Relaxed surfaces of TlBiO3 (Pna21)

Miller indices refer to the conventional cell with roughly a = 6.1 Å, b = 5.8 Å, c = 8.7 Å. A slab's termination, or an adsorbate's site, needn't be the most stable one. Unless it was free, the lattice is the bulk crystal's, which may come from another functional.

A (100) slab (8 Bi, 24 O and 8 Tl atoms), relaxed in r2SCAN+rVV10:
40
Lattice="5.7995 0 0 0 8.6916 0 0 0 26.3025" pbc="T T F"
O 4.786 8.437 7.623
O 4.713 4.203 7.706
Bi 5.588 2.341 8.171
O 2.078 6.402 8.245
Tl 2.987 8.509 8.627
Tl 2.887 4.465 8.725
Bi 0.023 6.865 8.866
O 3.743 2.026 9.114
O 1.048 0.02 9.481
O 1.106 3.387 9.665
O 4.127 7.838 10.514
O 3.713 4.3 10.853
O 0.759 6.365 11.175
Bi 2.972 2.282 11.26
Tl 0.038 4.318 11.516
Tl 0.016 8.618 11.709
O 5.052 2.022 11.961
Bi 2.918 6.728 12.06
O 2.01 8.645 12.572
O 1.655 3.439 12.858
O 4.555 7.784 13.444
O 4.91 4.299 13.73
Bi 0.018 2.382 14.242
O 2.152 6.367 14.342
Tl 2.916 4.272 14.593
Tl 2.938 8.663 14.787
Bi 0.072 6.628 15.042
O 3.659 2.019 15.128
O 0.813 8.646 15.449
O 1.228 3.492 15.788
O 4.006 7.733 16.638
O 3.948 4.366 16.821
O 0.843 6.371 17.189
Bi 2.923 2.519 17.436
Tl 5.786 0.119 17.578
Tl 0.087 4.163 17.675
O 4.978 2.056 18.058
Bi 2.688 6.687 18.132
O 1.813 8.549 18.597
O 1.886 4.091 18.679

A (010) slab (8 Bi, 24 O and 8 Tl atoms), relaxed in r2SCAN+rVV10:
40
Lattice="6.1218 0 0 0 8.6916 0 0 0 25.5029" pbc="T T F"
O 1.518 5.226 7.619
O 1.165 8.458 7.878
O 2.698 2.194 8.136
Bi 0.573 1.763 8.407
Bi 6.084 6.366 8.351
Tl 3.132 4.351 8.595
Tl 3.11 8.668 8.763
O 5.23 4.306 9.129
O 3.554 6.634 9.446
O 4.935 0.73 9.578
O 1.473 1.133 10.31
O 0.399 6.656 10.433
O 2.058 4.329 10.648
Tl 6.037 4.395 11.238
Tl 5.943 0.007 11.373
Bi 3.251 2.178 11.373
Bi 2.655 6.332 11.394
O 3.722 0.074 12.125
O 5.529 2.414 12.162
O 4.267 5.175 12.33
O 1.206 5.175 13.172
O 2.468 2.414 13.341
O 0.661 0.074 13.377
Tl 2.882 0.007 14.13
Bi 0.19 2.178 14.13
Bi 5.715 6.332 14.109
Tl 2.976 4.395 14.265
O 5.119 4.329 14.855
O 3.46 6.656 15.07
O 4.534 1.133 15.193
O 1.874 0.73 15.925
O 0.493 6.634 16.057
O 2.169 4.306 16.374
Tl 0.049 8.668 16.74
Tl 0.071 4.351 16.908
Bi 3.634 1.763 17.095
Bi 3.023 6.366 17.152
O 5.759 2.194 17.367
O 4.226 8.458 17.625
O 4.579 5.226 17.884

A (110) slab (12 Bi, 36 O and 12 Tl atoms), relaxed in r2SCAN+rVV10 with the first 24 atoms held:
60
Lattice="8.4327 0 0 0 8.6916 0 0 0 27.2184" pbc="T T F"
O 0.223 0.893 11.44
O 0.8 4.322 11.522
O 3.188 8.668 11.486
O 3.766 5.239 11.568
Bi 2.246 1.983 11.742
Bi 6.462 1.983 11.743
O 6.257 8.668 12.697
O 4.423 2.286 12.769
O 6.37 5.239 13.269
O 0.828 6.632 13.357
Tl 4.191 0.001 13.602
Tl 8.424 0.001 13.585
Tl 0.009 4.347 13.634
Tl 4.241 4.347 13.617
O 2.063 0.893 13.949
O 7.605 2.286 13.861
O 4.009 6.632 14.45
O 2.176 4.322 14.521
Bi 1.971 6.328 15.476
Bi 6.187 6.328 15.476
O 4.667 0.893 15.65
O 5.245 4.322 15.732
O 7.632 8.668 15.696
O 8.21 5.239 15.778
O 7.27 0.125 7.476
O 4.164 0.931 7.548
Bi 2.087 1.903 7.749
Bi 6.159 1.794 7.802
O 0.008 2.461 8.626
O 1.806 0.117 8.725
O 1.876 5.359 9.152
O 4.844 6.518 9.226
Tl 8.331 4.414 9.445
Tl 3.914 4.553 9.422
Tl 3.943 8.439 9.376
Tl 8.161 8.594 9.419
O 3.038 2.558 9.547
O 5.953 0.966 9.776
O 6.165 4.337 10.194
O 7.991 6.567 10.246
Bi 5.968 6.272 11.225
Bi 1.753 6.306 11.28
Bi 6.68 1.961 15.939
Bi 2.465 1.926 15.993
O 0.441 2.221 16.972
O 2.267 8.683 17.024
O 2.48 5.311 17.442
O 5.394 6.904 17.672
Tl 0.102 0.068 17.773
Tl 4.519 0.207 17.797
Tl 4.49 4.093 17.842
Tl 0.272 4.248 17.799
O 3.589 2.172 17.992
O 6.557 1.013 18.066
O 6.627 4.463 18.493
O 8.425 6.806 18.592
Bi 2.274 6.14 19.417
Bi 6.346 6.249 19.47
O 1.163 4.471 19.742
O 4.269 5.277 19.67

A (100) slab (12 Bi, 36 O and 12 Tl atoms), relaxed in r2SCAN+rVV10 with the first 24 atoms held:
60
Lattice="5.7995 0 0 0 8.6916 0 0 0 32.4243" pbc="T T F"
O 2.066 0.024 12.475
O 1.728 3.453 12.951
O 4.628 7.799 13.352
O 4.965 4.369 13.828
Bi 5.799 2.363 14.335
O 2.147 6.406 14.254
Tl 2.912 -0.001 14.658
Tl 2.888 4.345 14.705
Bi 0.001 6.709 15.028
O 3.652 2.06 15.11
O 0.834 0.024 15.536
O 1.172 3.453 16.012
O 4.072 7.799 16.413
O 3.734 4.369 16.888
O 0.753 6.406 17.315
Bi 2.9 2.363 17.396
Tl 5.788 -0.001 17.719
Tl 0.012 4.345 17.766
Bi 2.899 6.709 18.089
O 5.047 2.06 18.17
O 2.066 0.024 18.597
O 1.728 3.453 19.073
O 4.628 7.799 19.474
O 4.965 4.369 19.949
O 4.809 8.488 7.611
O 4.753 4.253 7.769
Bi 5.633 2.392 8.228
O 2.128 6.434 8.263
Tl 3.016 8.559 8.623
Tl 2.917 4.503 8.781
Bi 0.042 6.889 8.836
O 3.794 2.061 9.172
O 1.07 0.058 9.467
O 1.145 3.422 9.745
O 4.185 7.827 10.459
O 3.761 4.359 10.911
O 0.798 6.378 11.148
Bi 2.999 2.341 11.322
Tl 0.079 4.356 11.633
Tl 0.046 8.666 11.649
Bi 2.932 6.717 12.002
O 5.082 2.057 12.05
Bi 0.033 2.371 20.423
O 2.182 6.403 20.374
Tl 2.979 0.01 20.791
Tl 2.946 4.32 20.775
Bi 0.099 6.687 21.102
O 3.698 2.032 21.276
O 0.862 0.013 21.514
O 1.285 3.481 21.965
O 4.045 7.768 22.679
O 3.97 4.404 22.957
O 0.895 6.407 23.253
Tl 0.017 0.158 23.643
Bi 2.942 2.543 23.589
Tl 0.117 4.214 23.801
O 5.028 2.088 24.161
Bi 2.733 6.738 24.197
O 1.853 8.599 24.655
O 1.909 4.142 24.813

A (010) slab (12 Bi, 36 O and 12 Tl atoms), relaxed in r2SCAN+rVV10 with the first 26 atoms held:
60
Lattice="6.1218 0 0 0 8.6916 0 0 0 31.3024" pbc="T T F"
O 5.694 2.286 12.054
O 3.915 8.668 12.136
O 4.391 5.239 12.473
O 1.33 5.239 13.029
O 2.633 2.286 13.449
O 0.854 8.668 13.367
Tl 3.038 0.001 14.213
Bi 0.346 1.983 14.201
Tl 3.084 4.347 14.19
Bi 5.775 6.328 14.202
O 5.268 4.322 15.036
O 3.489 6.632 14.954
O 4.792 0.893 15.373
O 1.731 0.893 15.929
O 2.207 4.322 16.267
O 0.428 6.632 16.349
Tl 6.099 0.001 17.089
Bi 3.407 1.983 17.102
Tl 0.023 4.347 17.113
Bi 2.714 6.328 17.1
O 5.694 2.286 17.854
O 3.915 8.668 17.935
O 4.391 5.239 18.273
O 1.33 5.239 18.829
O 2.633 2.286 19.248
O 0.854 8.668 19.167
O 1.6 5.056 7.636
O 1.171 8.356 7.861
O 2.789 2.059 8.076
Bi 0.049 6.238 8.34
Bi 0.651 1.663 8.413
Tl 3.239 4.229 8.606
Tl 3.2 8.587 8.683
O 5.317 4.213 9.214
O 3.689 6.59 9.338
O 4.966 0.759 9.648
O 1.63 0.977 10.267
O 0.495 6.561 10.425
O 2.247 4.286 10.654
Tl 0.058 4.319 11.298
Bi 2.763 6.295 11.35
Tl 6.1 8.604 11.336
Bi 3.457 2.004 11.366
Bi 0.396 2.004 19.936
Tl 3.119 4.319 20.004
Bi 5.823 6.295 19.953
Tl 3.039 8.604 19.966
O 5.308 4.286 20.648
O 3.556 6.561 20.878
O 4.691 0.977 21.036
O 1.905 0.759 21.654
O 0.629 6.59 21.964
O 2.256 4.213 22.089
Tl 0.139 8.587 22.62
Tl 0.178 4.229 22.696
Bi 3.712 1.663 22.89
Bi 3.11 6.238 22.962
O 5.85 2.059 23.227
O 4.232 8.356 23.441
O 4.661 5.056 23.666
